Relaxed surfaces of Sr5Al2Sb6 (Pbam)

Miller indices refer to the conventional cell with roughly a = 12.6 Å, b = 14.5 Å, c = 4.6 Å. A slab's termination, or an adsorbate's site, needn't be the most stable one. Unless it was free, the lattice is the bulk crystal's, which may come from another functional.

A (131) slab (16 Al, 48 Sb and 40 Sr atoms), relaxed in r2SCAN+rVV10:
104
Lattice="13.4907 0 0 4.6493 19.4756 0 0 0 27.9906" pbc="T T F"
Sr 3.337 4.065 7.81
Sb 13.942 5.484 7.933
Sb 5.06 7.082 7.938
Sb 1.687 1.199 7.959
Sb 6.277 2.682 8.243
Al 6.98 5.222 8.268
Sr 7.933 8.668 8.26
Sb 14.566 16.794 8.301
Sr 17.006 19.129 8.545
Sr 14.786 13.436 8.57
Al 13.643 3.141 8.903
Sb 14.497 10.23 8.914
Sr 12.099 7.821 9.108
Sb 9.287 5.997 9.203
Sr 7.483 17.857 9.289
Sr 9.245 2.721 9.563
Sb 5.289 9.119 10.012
Sr 11.661 16.724 10.095
Sb 14.175 18.951 10.105
Sr 2.315 7.296 10.188
Sr 6.941 12.072 10.189
Sb 3.982 13.359 10.227
Sb 8.787 14.924 10.153
Sb 9.953 10.47 10.33
Al 10.566 13.062 10.266
Al 3.036 10.885 10.544
Al 5.694 2.499 10.914
Sb 12.247 2.614 11.163
Sb 3.468 4.217 11.319
Sr 6.421 6.062 11.349
Sb 4.902 17.862 11.283
Sr 1.847 1.303 11.363
Sb 12.92 13.733 11.387
Sr 15.65 15.98 11.44
Sb 9.529 19.379 11.42
Sr 12.985 10.429 11.822
Al 11.66 0.042 11.86
Sb 13.062 7.193 12.237
Sr 10.403 5.178 12.355
Sr 5.942 14.941 12.422
Sb 7.736 3.214 12.525
Sr 12.465 19.385 12.909
Al 9.088 10.321 13.007
Sb 3.744 6.266 13.34
Sb 15.945 10.494 13.279
Sb 12.593 16.02 13.281
Sr 5.456 9.165 13.373
Sb 7.123 12.038 13.479
Sr 9.814 14.023 13.459
Sr 14.288 4.407 13.579
Sb 8.449 7.737 13.56
Al 15.024 8.016 13.88
Al 8.858 19.054 14.11
Sr 4.944 3.187 14.412
Sb 15.433 19.333 14.43
Sr 14.068 13.047 14.531
Sb 16.759 15.032 14.512
Sr 4.935 17.905 14.618
Sb 1.998 1.329 14.65
Sb 11.289 11.05 14.71
Sb 7.937 16.576 14.712
Al 14.794 16.749 14.984
Sr 11.417 7.685 15.081
Sb 11.497 4.381 15.466
Sr 8.829 2.416 15.636
Sr 4.449 12.129 15.568
Sb 6.171 0.402 15.754
Al 7.573 7.552 16.13
Sr 10.897 16.641 16.169
Sr 12.812 1.533 16.641
Sr 3.895 6.291 16.627
Sb 14.353 7.691 16.57
Sr 8.231 11.09 16.551
Sb 10.962 13.337 16.604
Sb 2.274 3.377 16.672
Sb 5.489 9.208 16.708
Sb 6.986 4.981 16.828
Al 13.538 5.095 17.077
Al 7.355 16.185 17.447
Al 13.316 14.008 17.724
Sb 13.928 16.6 17.66
Sr 3.427 0.299 17.803
Sb 15.094 12.146 17.838
Sb 6.409 13.711 17.764
Sr 16.941 14.998 17.801
Sb 9.707 8.12 17.885
Sr 12.221 10.346 17.896
Sb 5.103 17.951 17.979
Sr 9.987 4.873 18.428
Sr 2.909 9.213 18.702
Sb 9.946 1.597 18.788
Sr 11.783 19.249 18.883
Al 5.59 4.453 19.087
Sb 9.385 16.84 19.076
Sr 6.876 7.941 19.445
Sr 9.096 13.634 19.421
Al 12.253 2.373 19.723
Sb 12.956 4.912 19.748
Sb 9.316 10.276 19.689
Sr 15.948 18.402 19.731
Sb 4.055 6.395 20.032
Sb 0.682 0.512 20.052
Sb 5.291 2.11 20.058
Sr 2.405 3.53 20.181

A (231) slab (16 Al, 48 Sb and 40 Sr atoms), relaxed in r2SCAN+rVV10 with the first 45 atoms held:
104
Lattice="15.6436 0 0 -7.6247 18.3469 0 0 0 26.8441" pbc="T T F"
Sr 3.371 10.284 11.229
Sb 1.479 17.324 11.342
Sb -1.011 6.464 11.431
Al 4.705 13.671 11.479
Sb 6.628 11.54 11.595
Sr 12.076 0.682 11.791
Sb 9.992 7.827 11.81
Sr 0.933 14.085 11.919
Sr 8.755 14.089 11.923
Sb -0.503 2.001 12.031
Al 13.414 4.067 12.043
Sr -2.673 9.345 12.124
Al -3.116 14.623 12.205
Sb -4.843 16.69 12.217
Sr 1.543 4.601 12.325
Sr 9.365 4.606 12.329
Sb 0.306 10.864 12.438
Sr -1.778 18.009 12.457
Sb 3.67 7.15 12.653
Al 5.592 5.019 12.769
Sb -4.335 12.227 12.816
Sb 8.819 1.366 12.906
Sr 6.927 8.407 13.019
Sb 4.138 2.726 13.245
Sr 7.822 17.394 13.599
Sb 3.487 13.714 13.952
Sr 0.698 8.034 14.178
Sb -1.194 15.074 14.291
Sb 11.959 4.214 14.381
Al 2.032 11.421 14.428
Sb 3.955 9.29 14.544
Sr 1.778 16.778 14.74
Sb 7.319 5.576 14.759
Sr -1.74 11.834 14.869
Sr 6.082 11.839 14.872
Al 10.741 1.817 14.992
Sb 4.843 18.097 14.98
Sr 10.298 7.095 15.073
Al 9.854 12.373 15.154
Sb 8.128 14.439 15.166
Sr 6.692 2.356 15.278
Sr 14.514 2.351 15.274
Sb -2.367 8.614 15.387
Sr -4.451 15.759 15.406
Sb 0.997 4.9 15.602
Sr 4.846 3.266 8.005
Sb -6.779 18.198 8.012
Sb 11.678 1.306 8.415
Sb 1.825 8.784 8.505
Sr 6.159 12.727 8.537
Sb 9.159 13.796 8.509
Sr -0.9 2.51 8.798
Sr -4.245 16.166 8.79
Sb -2.995 10.009 8.899
Sr 3.622 16.449 8.93
Sb 2.079 4.347 9.004
Al 7.932 16.045 9.039
Sb 5.63 0.443 9.076
Sr -0.083 11.34 9.107
Sr 12.14 6.915 9.264
Sr 4.257 6.956 9.387
Sb 3.007 13.253 9.392
Al 0.823 6.655 9.493
Sb 6.511 9.477 9.51
Sr 8.646 1.911 9.571
Al -0.573 16.726 9.677
Sb 11.578 3.715 9.905
Sb -1.668 14.345 9.88
Sr 9.766 10.82 9.992
Sb 6.842 4.967 10.131
Al 8.098 7.364 10.102
Sr 2.391 1.197 10.628
Sb 6.058 15.978 11.012
Sb 8.747 9.945 15.583
Al 3.015 2.806 15.732
Sb -1.51 17.52 15.852
Sb 1.617 0.515 16.134
Sr 4.293 6.199 16.088
Sr 5.067 15.107 16.753
Al -0.402 9.134 16.997
Sb 0.85 11.475 16.965
Sr -2.109 5.661 17.2
Sb 9.299 2.132 17.278
Sb -3.934 12.721 17.276
Al 0.651 18.045 17.492
Sb 1.179 7.018 17.633
Al 6.941 9.875 17.598
Sr -0.862 14.475 17.682
Sb 4.651 3.2 17.84
Sr 11.101 9.54 17.907
Sr 3.462 9.739 18.025
Al 15.397 0.483 18.108
Sr 7.734 5.063 18.137
Sb 2.021 16.002 18.114
Sb 5.716 12.098 18.189
Sb 10.626 6.434 18.293
Sr -3.634 18.327 18.28
Sr 11.86 0.27 18.382
Sr 8.576 13.915 18.407
Sb 5.94 7.724 18.589
Sb 14.116 2.678 18.694
Sr 1.477 3.767 18.661
Sb -3.973 15.112 18.763
Sb 6.892 16.648 19.08

A (110) slab (8 Al, 24 Sb and 20 Sr atoms), relaxed in r2SCAN+rVV10 with the first 26 atoms held:
52
Lattice="4.5725 0 0 0 19.3349 0 0 0 33.6293" pbc="T T F"
Sb 2.286 8.057 12.386
Sr 0 2.168 13.306
Al 2.286 12.974 13.698
Sb 2.286 15.616 14.221
Sb 0 11.721 14.596
Sr 0 8.332 14.83
Sr 0 17.999 14.83
Sb 0 4.942 15.065
Sb 2.286 1.047 15.44
Al 2.286 3.689 15.962
Sr 0 14.496 16.355
Sb 2.286 8.606 17.275
Sr 0 1.545 17.831
Sr 0 6.338 18.089
Sr 0 10.906 18.098
Sb 0 17.299 18.155
Sb 2.286 13.457 18.55
Sb 2.286 4.02 18.815
Al 2.286 16.237 19.272
Al 2.286 8.758 19.963
Sb 2.286 1.641 20.42
Sb 2.286 11.538 20.685
Sb 0 7.696 21.08
Sr 0 14.089 21.137
Sr 0 18.657 21.146
Sr 0 4.115 21.404
Sb 2.286 0.323 7.698
Sr 0 2.609 8.506
Sb 0 8.959 8.492
Sr 0 12.438 8.473
Sr 0 17.476 8.462
Sb 2.286 5.151 8.904
Sb 2.286 14.877 9.055
Al 2.286 7.962 9.629
Al 2.286 0.459 10.364
Sb 2.286 12.662 10.905
Sb 2.286 3.267 11.091
Sr 0 5.828 11.457
Sb 0 18.696 11.523
Sr 0 10.248 11.561
Sr 0 15.195 11.772
Sb 2.286 16.396 22.009
Sr 0 10.486 22.82
Al 2.286 1.83 23.234
Sb 2.286 4.524 23.974
Sb 0 0.576 24.202
Sr 0 16.519 24.311
Sr 0 7.127 24.367
Sb 0 13.308 24.744
Sb 2.286 9.368 24.96
Al 2.286 11.928 25.119
Sr 0 3.229 25.847

A (031) slab (16 Al, 48 Sb and 40 Sr atoms), relaxed in r2SCAN+rVV10 with the first 45 atoms held:
104
Lattice="12.6922 0 0 0 20.0228 0 0 0 29.5684" pbc="T T F"
Sb 0.176 19.599 12.143
Sb 8.37 19.618 12.161
Sr 1.15 16.412 12.284
Sr 7.496 16.416 12.288
Sb 2.024 13.21 12.411
Sb 6.522 13.229 12.429
Al 8.54 6.839 12.696
Sb 4.298 17.096 12.927
Sr 8.538 10.477 12.979
Sr 0 10.625 13.119
Sb 8.394 4.155 13.31
Sr 4.155 10.773 13.258
Al 4.152 14.412 13.541
Sb 6.171 8.022 13.809
Sb 10.668 8.041 13.827
Sr 5.196 4.834 13.95
Sr 11.542 4.838 13.953
Sb 4.322 1.632 14.076
Sb 12.517 1.651 14.094
Al 10.498 15.284 14.362
Sb 2.048 5.518 14.593
Sr 10.501 18.922 14.645
Sr 6.346 19.07 14.784
Sr 2.191 19.218 14.923
Sb 10.644 12.6 14.976
Al 2.194 2.834 15.207
Sb 0.176 16.467 15.474
Sb 8.37 16.486 15.492
Sr 1.15 13.279 15.615
Sr 7.496 13.284 15.619
Sb 2.024 10.077 15.742
Sb 6.522 10.096 15.76
Al 8.54 3.706 16.027
Sr 8.538 7.345 16.31
Sb 4.298 13.963 16.258
Sr 0 7.493 16.45
Sb 8.394 1.022 16.641
Sr 4.155 7.641 16.589
Al 4.152 11.279 16.872
Sb 6.171 4.889 17.139
Sb 10.668 4.908 17.157
Sr 5.196 1.702 17.28
Sr 11.542 1.706 17.284
Sb 4.322 18.522 17.407
Sb 12.517 18.541 17.425
Al 10.496 1.255 8.364
Sr 10.156 4.886 8.404
Sb 10.724 18.654 8.355
Sb 8.24 2.456 8.609
Sb 0.09 2.706 8.697
Sr 7.427 19.267 8.911
Sr 1.209 19.404 8.873
Sb 6.462 16.186 9.056
Sb 2.047 16.266 9.051
Al 8.548 9.982 9.779
Sr 8.476 13.754 9.783
Sb 8.385 7.357 9.944
Sr 0.071 13.841 9.857
Sb 4.245 0.04 10.007
Sr 4.259 14.057 10.013
Al 4.277 17.411 10.127
Sb 10.713 11.278 10.243
Sb 6.186 11.202 10.327
Sr 5.098 7.882 10.507
Sr 11.685 8.022 10.622
Sb 4.308 4.818 10.748
Sb 12.473 4.777 10.703
Al 10.507 18.447 11.046
Sr 6.319 2.234 11.309
Sb 2.084 8.665 11.431
Sr 10.45 2.05 11.501
Sr 2.2 2.371 11.494
Sb 10.653 15.738 11.638
Al 2.217 6.02 11.847
Al 10.541 12.046 17.69
Sb 2.044 2.367 17.959
Sr 2.223 16.061 18.046
Sr 10.445 15.86 18.081
Sr 6.412 16.066 18.115
Sb 10.64 9.439 18.238
Al 2.178 19.684 18.53
Sb 0.166 13.34 18.848
Sb 8.412 13.28 18.829
Sr 1.038 10.096 18.938
Sr 7.59 10.104 18.871
Sb 6.539 6.897 19.289
Al 8.42 0.614 19.444
Sb 2.04 6.901 19.376
Sr 8.433 3.992 19.516
Sr 12.622 4.293 19.695
Sr 4.231 4.341 19.79
Sb 4.33 10.834 19.777
Al 4.232 8.145 19.882
Sb 8.431 17.988 19.868
Sb 6.228 1.898 20.504
Sb 10.653 1.856 20.51
Sr 11.465 18.782 20.716
Sr 5.307 18.858 20.682
Sb 12.519 15.402 20.89
Sb 4.365 15.555 20.934
Sr 6.406 13.191 21.156
Al 2.096 16.814 21.229
Sb 2.01 19.406 21.249
Sr 2.255 13.206 21.254

A (111) slab (12 Al, 36 Sb and 30 Sr atoms), relaxed in r2SCAN+rVV10:
78
Lattice="13.4907 0 0 1.5498 15.207 0 0 0 29.0954" pbc="T T F"
Sr 1.138 3.164 7.859
Sb 8.637 5.489 8.601
Sb 3.888 4.109 9.04
Al 10.449 3.877 9.282
Sb 1.129 0.454 9.358
Sr 1.976 7.141 9.35
Sr 9.534 14.232 9.385
Sr 6.95 2.886 9.69
Sb 6.618 12.648 9.757
Sb 12.852 4.932 10.023
Sb 1.911 10.848 10.138
Sb 9.985 1.468 10.435
Al 3.055 1.957 10.507
Sr 5.993 6.264 10.505
Sb 12.574 7.797 10.525
Sr 13.728 13.628 10.474
Sb 5.333 0.141 10.815
Al 8.57 11.09 10.769
Sr 4.859 10.101 11.141
Sb 10.843 12.172 11.357
Sr 13.002 2.078 11.782
Sr 9.865 5.961 11.756
Sr 3.927 13.793 11.761
Sb 7.852 8.785 11.858
Al 1.258 9.12 12.024
Sb 3.378 7.377 12.256
Sb 7.14 4.234 12.775
Al 9.12 2.441 12.932
Sr 10.948 9.353 13.049
Sb 2.463 2.745 13.117
Sr 14 5.779 13.179
Sr 8.025 13.151 13.293
Sb 14.599 14.514 13.583
Sr 5.479 1.587 13.84
Sb 5.059 11.419 14.098
Sb 11.339 3.776 14.169
Al 7.25 9.648 14.43
Sr 4.421 5.17 14.548
Sb 13.857 9.945 14.495
Sr 11.941 12.773 14.548
Sb 8.475 0.394 14.6
Al 1.592 0.691 14.666
Sb 10.993 6.563 14.927
Sb 5.332 14.127 14.998
Sr 3.363 8.752 15.255
Sb 9.283 11.032 15.513
Sr 2.367 12.396 15.802
Sr 8.332 4.56 15.916
Sr 11.384 0.986 16.046
Sb 6.378 7.594 15.978
Al 13.212 7.899 16.164
Sb 1.702 6.105 16.321
Sb 5.463 2.962 16.839
Al 7.584 1.219 17.071
Sb 0.989 1.555 17.238
Sr 12.467 4.379 17.339
Sr 9.33 8.261 17.313
Sr 6.465 11.753 17.334
Sb 13.039 13.374 17.739
Sr 3.982 0.239 17.954
Sb 3.508 10.198 18.281
Al 1.821 14.456 18.326
Sb 9.758 2.542 18.571
Sr 2.848 4.076 18.59
Al 5.786 8.382 18.589
Sr 10.154 11.918 18.622
Sb 12.347 8.871 18.661
Sb 8.48 14.698 18.957
Sb 9.48 5.408 19.073
Sb 3.773 12.898 19.338
Sr 1.891 7.453 19.405
Sr 6.866 3.198 19.745
Sb 7.712 9.885 19.738
Sr 14.348 11.314 19.711
Al 11.883 6.462 19.813
Sb 4.954 6.23 20.055
Sb 13.695 4.85 20.495
Sr 7.703 7.175 21.237

A (110) slab (8 Al, 24 Sb and 20 Sr atoms), relaxed in r2SCAN+rVV10:
52
Lattice="4.5725 0 0 0 19.3349 0 0 0 33.858" pbc="T T F"
Sb 2.286 12.873 8.216
Al 2.286 0.644 8.303
Sb 2.286 3.24 8.306
Sb 0 18.607 8.688
Sr 0 10.501 8.779
Sr 0 5.737 8.912
Sr 0 15.173 9.102
Sb 2.286 8.095 9.52
Sr 0 2.176 10.612
Al 2.286 12.893 10.923
Sb 2.286 15.587 11.558
Sr 0 8.34 12.025
Sb 0 11.688 11.95
Sr 0 17.976 12.078
Sb 0 4.938 12.391
Sb 2.286 1.008 12.785
Al 2.286 3.658 13.256
Sr 0 14.473 13.637
Sb 2.286 8.585 14.56
Sr 0 1.495 15.134
Sr 0 6.358 15.386
Sr 0 10.879 15.365
Sb 0 17.282 15.46
Sb 2.286 13.464 15.883
Sb 2.286 4.006 16.121
Al 2.286 16.247 16.612
Al 2.286 8.748 17.246
Sb 2.286 1.654 17.737
Sb 2.286 11.531 17.975
Sb 0 7.713 18.398
Sr 0 14.116 18.493
Sr 0 18.637 18.472
Sr 0 4.166 18.724
Sb 2.286 16.41 19.298
Sr 0 10.522 20.221
Al 2.286 2.002 20.602
Sb 2.286 4.652 21.073
Sb 0 0.722 21.467
Sr 0 7.019 21.781
Sr 0 16.655 21.833
Sb 0 13.307 21.908
Sb 2.286 9.408 22.3
Al 2.286 12.102 22.935
Sr 0 3.484 23.246
Sb 2.286 16.9 24.338
Sr 0 9.822 24.756
Sr 0 19.258 24.946
Sr 0 14.494 25.079
Sb 0 6.388 25.17
Sb 2.286 2.42 25.552
Al 2.286 5.016 25.556
Sb 2.286 12.122 25.642

A (131) slab (16 Al, 48 Sb and 40 Sr atoms), relaxed in r2SCAN+rVV10:
104
Lattice="13.4907 0 0 4.6493 19.4756 0 0 0 30.218" pbc="T T F"
Sb 6.698 0.762 7.997
Sr 10.236 17.283 8.265
Al 13.391 18.646 8.298
Sr 9.081 2.815 8.375
Sb 13.117 15.997 8.368
Sb 11.133 0.092 9.062
Sb 6.626 9.923 9.287
Sb 7.769 5.678 9.351
Al 8.601 8.158 9.44
Sr 9.547 11.567 9.453
Sr 16.208 16.068 9.613
Sb 16.222 12.859 10.067
Sb 10.989 8.872 10.256
Sr 13.608 10.913 10.425
Sr 4.5 1.063 10.461
Sr 10.938 5.593 10.754
Sb 10.933 2.238 11.012
Al 12.275 15.973 10.982
Sb 5.574 16.224 11.152
Sb 6.983 11.945 11.328
Sr 8.267 0.098 11.401
Sb 11.539 13.4 11.522
Sb 10.173 17.627 11.47
Sr 4.125 10.284 11.639
Sr 8.47 14.803 11.593
Al 4.715 13.735 11.666
Al 7.242 5.416 12.013
Sb 1.774 1.349 12.139
Sr 3.268 4.325 12.333
Sb 13.824 5.591 12.27
Sb 5.067 7.167 12.433
Sr 17.172 18.899 12.358
Sb 6.324 2.85 12.515
Sb 14.486 16.719 12.541
Sr 8.049 8.931 12.585
Al 13.251 3.049 12.712
Sr 14.652 13.402 12.96
Sb 14.656 10.094 13.382
Sr 11.973 8.039 13.524
Sr 7.439 17.809 13.481
Sb 9.298 6.034 13.601
Sr 9.307 2.767 13.945
Al 10.646 13.123 14.186
Sb 4.081 13.364 14.425
Sb 14.096 18.894 14.431
Sr 11.406 16.749 14.481
Sb 5.34 9.071 14.602
Sr 2.318 7.261 14.669
Sr 7.06 11.953 14.735
Sb 8.712 14.867 14.805
Sb 10.048 10.577 14.893
Al 3.181 10.861 15.042
Al 5.661 2.435 15.176
Sb 12.285 2.719 15.325
Sb 4.778 17.904 15.413
Sr 1.782 1.342 15.483
Sr 6.523 6.035 15.549
Sb 3.502 4.224 15.616
Sr 15.576 16.022 15.737
Sb 12.886 13.877 15.787
Sb 9.41 19.407 15.793
Al 11.686 0.173 16.032
Sr 13.026 10.528 16.273
Sb 13.034 7.262 16.617
Sr 10.359 5.257 16.694
Sr 6.052 14.963 16.737
Sb 7.676 3.202 16.836
Sr 12.329 19.369 17.258
Al 9.081 10.247 17.506
Sr 14.283 4.364 17.633
Sb 2.518 10.445 17.703
Sb 12.496 16.052 17.677
Sb 3.775 6.129 17.785
Sb 8.508 7.704 17.948
Sr 5.574 8.97 17.885
Sr 9.81 13.872 17.86
Sb 7.068 11.947 18.079
Al 15.09 7.88 18.205
Sr 4.717 3.012 18.579
Sr 5.02 17.968 18.626
Al 8.776 19.036 18.552
Sb 16.808 15.145 18.748
Sb 15.442 19.372 18.696
Sr 14.065 13.198 18.817
Sb 1.859 1.351 18.89
Sb 7.917 16.547 19.066
Sb 11.4 11.057 19.206
Al 14.706 16.799 19.236
Sr 11.394 7.703 19.464
Sr 8.724 2.383 19.793
Sr 4.341 12.233 19.757
Sb 11.343 4.424 19.962
Sb 6.111 0.437 20.151
Sr 10.774 16.703 20.605
Sr 12.785 1.729 20.765
Al 13.731 5.137 20.778
Sb 2.215 3.373 20.931
Sb 14.564 7.618 20.867
Sb 11.199 13.203 21.156
Sr 13.251 10.48 21.843
Al 13.591 14.125 21.92
Sb 13.865 16.774 21.85
Sr 16.746 15.488 21.953
Sb 15.634 12.533 22.221

A (311) slab (16 Al, 48 Sb and 40 Sr atoms), relaxed in r2SCAN+rVV10 with the first 42 atoms held:
104
Lattice="15.2857 0 0 -4.1033 18.2324 0 0 0 27.4181" pbc="T T F"
Sb 2.206 12.105 11.834
Sb 9.14 15.197 11.768
Sb 3.548 5.837 12.02
Sb 10.532 8.94 11.965
Sr 4.029 9.313 12.093
Sr 6.332 16.964 12.124
Sr 14.112 0.284 12.178
Sr 12.55 6.265 12.19
Sr 10.988 12.246 12.203
Sr 2.856 15.381 12.19
Sr 5.785 3.217 12.287
Sr -0.621 13.798 12.257
Sb -0.718 3.59 12.416
Sb 6.266 6.693 12.361
Sb 7.609 0.424 12.547
Sb -3.428 15.564 12.613
Al 0.631 10.27 13.018
Sb 9.964 4.257 13.096
Al 7.59 13.199 13.131
Sb 3.005 1.124 13.193
Sr 7.706 9.415 13.644
Sr 0.741 6.247 13.775
Sb 5.442 14.537 14.225
Al 0.856 2.462 14.287
Sb -1.517 11.405 14.322
Al 7.815 5.392 14.4
Sb 11.875 0.097 14.805
Sb 0.838 15.238 14.871
Sb 9.165 12.072 15.002
Sb 2.181 8.969 15.057
Sr 2.662 12.445 15.131
Sr 5.591 0.281 15.228
Sr 9.068 1.864 15.161
Sr 12.744 3.416 15.215
Sr 11.182 9.397 15.228
Sr 9.621 15.378 15.24
Sr 4.417 6.349 15.325
Sr -1.989 16.93 15.294
Sb 4.898 9.825 15.398
Sb 13.2 6.722 15.453
Sb 6.241 3.556 15.584
Sb 14.593 0.464 15.65
Sr -0.702 18.221 7.867
Sb 8.335 8.407 8.196
Al -1.189 14.933 8.407
Sb 10.539 12.065 8.539
Sb 12.978 6.004 8.709
Sb 3.411 8.933 8.727
Sr 11.668 9.046 8.812
Al 7.29 16.861 8.833
Sb 5.015 2.705 8.923
Sr 5.552 6.363 8.952
Sr 10.975 15.517 9.01
Sr 13.65 2.843 9.127
Sb 0.354 5.426 9.118
Sb 7.734 3.47 9.199
Sr 7.78 13.636 9.173
Sr 7.451 0.144 9.317
Sb 0.64 0.421 9.338
Sr 4.226 12.127 9.324
Sr 0.613 10.566 9.379
Sb 4.996 15.388 9.361
Sb -2.084 12.596 9.497
Sb 11.16 1.064 9.982
Al 8.823 10.051 10.148
Al 1.889 7.355 10.198
Sb 0.359 16.29 10.217
Sr 9.076 6.234 10.52
Sr 2.151 3.062 10.682
Sb 6.75 11.414 11.271
Al -1.882 17.56 11.266
Al 9.126 2.313 11.356
Sb -0.294 8.382 11.457
Sb 8.741 7.28 15.961
Sb 1.697 4.247 16.147
Al -0.679 13.348 16.062
Al 6.226 16.334 16.153
Sr 6.296 12.6 16.736
Sr -0.629 9.428 16.898
Al 6.558 8.307 17.22
Sb 3.985 17.604 17.201
Al -0.376 5.61 17.27
Sb -2.713 14.598 17.436
Sb 10.53 3.066 17.921
Sr 7.834 5.096 18.039
Sb 3.451 0.273 18.057
Sr 4.22 3.535 18.094
Sb 7.807 15.241 18.08
Sr 0.996 15.518 18.101
Sr 0.666 2.026 18.245
Sb 0.713 12.192 18.219
Sb 8.092 10.236 18.3
Sr 10.083 12.819 18.291
Sr 12.757 0.145 18.408
Sr 2.895 9.298 18.467
Sb 3.432 12.957 18.495
Sr 12.065 6.615 18.606
Al -2.947 17.033 18.585
Sb 5.036 6.728 18.691
Sb 10.754 9.658 18.71
Sb 13.193 3.596 18.879
Al 9.636 0.728 19.011
Sb 0.111 7.254 19.223
Sr 5.045 15.674 19.551

A (311) slab (16 Al, 48 Sb and 40 Sr atoms), relaxed in r2SCAN+rVV10 with the first 42 atoms held:
104
Lattice="15.2857 0 0 -4.1033 18.2324 0 0 0 27.4181" pbc="T T F"
Sb 2.206 12.105 11.834
Sb 9.14 15.197 11.768
Sb 3.548 5.837 12.02
Sb 10.532 8.94 11.965
Sr 4.029 9.313 12.093
Sr 6.332 16.964 12.124
Sr 14.112 0.284 12.178
Sr 12.55 6.265 12.19
Sr 10.988 12.246 12.203
Sr 2.856 15.381 12.19
Sr 5.785 3.217 12.287
Sr -0.621 13.798 12.257
Sb -0.718 3.59 12.416
Sb 6.266 6.693 12.361
Sb 7.609 0.424 12.547
Sb -3.428 15.564 12.613
Al 0.631 10.27 13.018
Sb 9.964 4.257 13.096
Al 7.59 13.199 13.131
Sb 3.005 1.124 13.193
Sr 7.706 9.415 13.644
Sr 0.741 6.247 13.775
Sb 5.442 14.537 14.225
Al 0.856 2.462 14.287
Sb -1.517 11.405 14.322
Al 7.815 5.392 14.4
Sb 11.875 0.097 14.805
Sb 0.838 15.238 14.871
Sb 9.165 12.072 15.002
Sb 2.181 8.969 15.057
Sr 2.662 12.445 15.131
Sr 5.591 0.281 15.228
Sr 9.068 1.864 15.161
Sr 12.744 3.416 15.215
Sr 11.182 9.397 15.228
Sr 9.621 15.378 15.24
Sr 4.417 6.349 15.325
Sr -1.989 16.93 15.294
Sb 4.898 9.825 15.398
Sb 13.2 6.722 15.453
Sb 6.241 3.556 15.584
Sb 14.593 0.464 15.65
Sr -0.703 18.231 7.876
Sb 8.35 8.406 8.198
Al -1.197 14.937 8.417
Sb 10.532 12.073 8.548
Sb 12.971 6.019 8.73
Sb 3.422 8.944 8.742
Sr 11.7 9.057 8.828
Al 7.271 16.871 8.826
Sb 5.021 2.712 8.929
Sb 0.393 5.453 8.951
Sr 5.545 6.371 8.956
Sr 10.966 15.532 9.008
Sr 13.662 2.878 9.143
Sb 7.729 3.481 9.215
Sr 7.775 13.645 9.18
Sr 7.465 0.146 9.314
Sb 0.639 0.43 9.341
Sr 4.226 12.126 9.323
Sr 0.62 10.559 9.377
Sb 4.989 15.392 9.359
Sb -2.085 12.589 9.494
Sb 11.164 1.07 9.973
Al 1.874 7.338 10.172
Al 8.832 10.058 10.15
Sb 0.356 16.292 10.22
Sr 9.096 6.235 10.517
Sr 2.127 3.099 10.67
Sb 6.751 11.414 11.268
Al -1.887 17.567 11.267
Al 9.134 2.309 11.362
Sb -0.294 8.378 11.45
Sb 8.74 7.283 15.968
Al -0.687 13.353 16.056
Sb 1.696 4.248 16.15
Al 6.23 16.327 16.151
Sr 6.32 12.562 16.748
Sr -0.65 9.426 16.901
Al 6.573 8.324 17.246
Sb 3.987 17.602 17.198
Al -0.385 5.603 17.268
Sb -2.718 14.592 17.445
Sb 10.532 3.073 17.924
Sr 7.826 5.103 18.041
Sb 3.458 0.27 18.059
Sr 4.22 3.536 18.095
Sb 7.808 15.231 18.077
Sr 0.982 15.515 18.104
Sr 0.672 2.016 18.239
Sb 0.718 12.181 18.203
Sr 10.071 12.784 18.275
Sr 12.766 0.13 18.41
Sr 2.902 9.29 18.462
Sb 8.053 10.209 18.467
Sb 3.426 12.95 18.489
Sr 12.033 6.605 18.59
Al -2.928 17.023 18.592
Sb 5.025 6.718 18.677
Sb 10.761 9.643 18.688
Sb 13.201 3.588 18.87
Al 9.644 0.725 19.002
Sb 0.097 7.255 19.22
Sr 5.047 15.664 19.542

A (120) slab (8 Al, 24 Sb and 20 Sr atoms), relaxed in r2SCAN+rVV10 with the first 18 atoms held:
52
Lattice="4.5725 0 0 0 29.2765 0 0 0 27.8377" pbc="T T F"
Sr 0 7.504 11.777
Sb 2.286 9.946 11.803
Sb 2.286 4.945 12.184
Al 2.286 2.082 12.411
Sb 0 14.131 12.693
Sr 0 23.844 12.755
Sb 2.286 26.505 12.876
Sr 0 17.328 13.448
Sb 0 1.444 13.814
Sr 0 11.005 14.023
Sb 0 20.566 14.232
Sr 0 4.681 14.599
Sb 2.286 24.781 15.171
Sr 0 27.442 15.291
Sb 0 7.879 15.353
Al 2.286 19.928 15.636
Sb 2.286 17.065 15.863
Sb 2.286 12.063 16.244
Sr 0 0.023 7.732
Sb 0 8.881 7.935
Sr 0 23.244 8.286
Sb 2.286 13.851 8.778
Sb 0 26.279 9.006
Sr 0 16.086 9.214
Al 2.286 8.828 9.403
Sb 2.286 6.027 9.511
Sb 2.286 1.088 9.811
Sr 0 11.724 9.987
Sr 0 3.635 10.081
Al 2.286 25.398 10.301
Sb 2.286 22.646 10.446
Sb 2.286 17.737 10.966
Sr 0 20.096 10.997
Al 2.286 14.759 11.32
Sr 0 28.499 11.461
Sr 0 14.489 16.245
Al 2.286 7.281 16.722
Sr 0 22.644 16.792
Sr 0 1.972 17.071
Sb 2.286 4.32 17.079
Sb 2.286 28.804 17.528
Al 2.286 26.012 17.706
Sr 0 10.315 18.051
Sr 0 18.528 18.105
Sb 2.286 20.849 18.131
Sb 2.286 15.998 18.527
Al 2.286 13.225 18.584
Sr 0 5.989 18.818
Sb 0 25.106 18.934
Sb 2.286 8.208 19.266
Sr 0 28.086 19.631
Sb 0 13.443 20.022
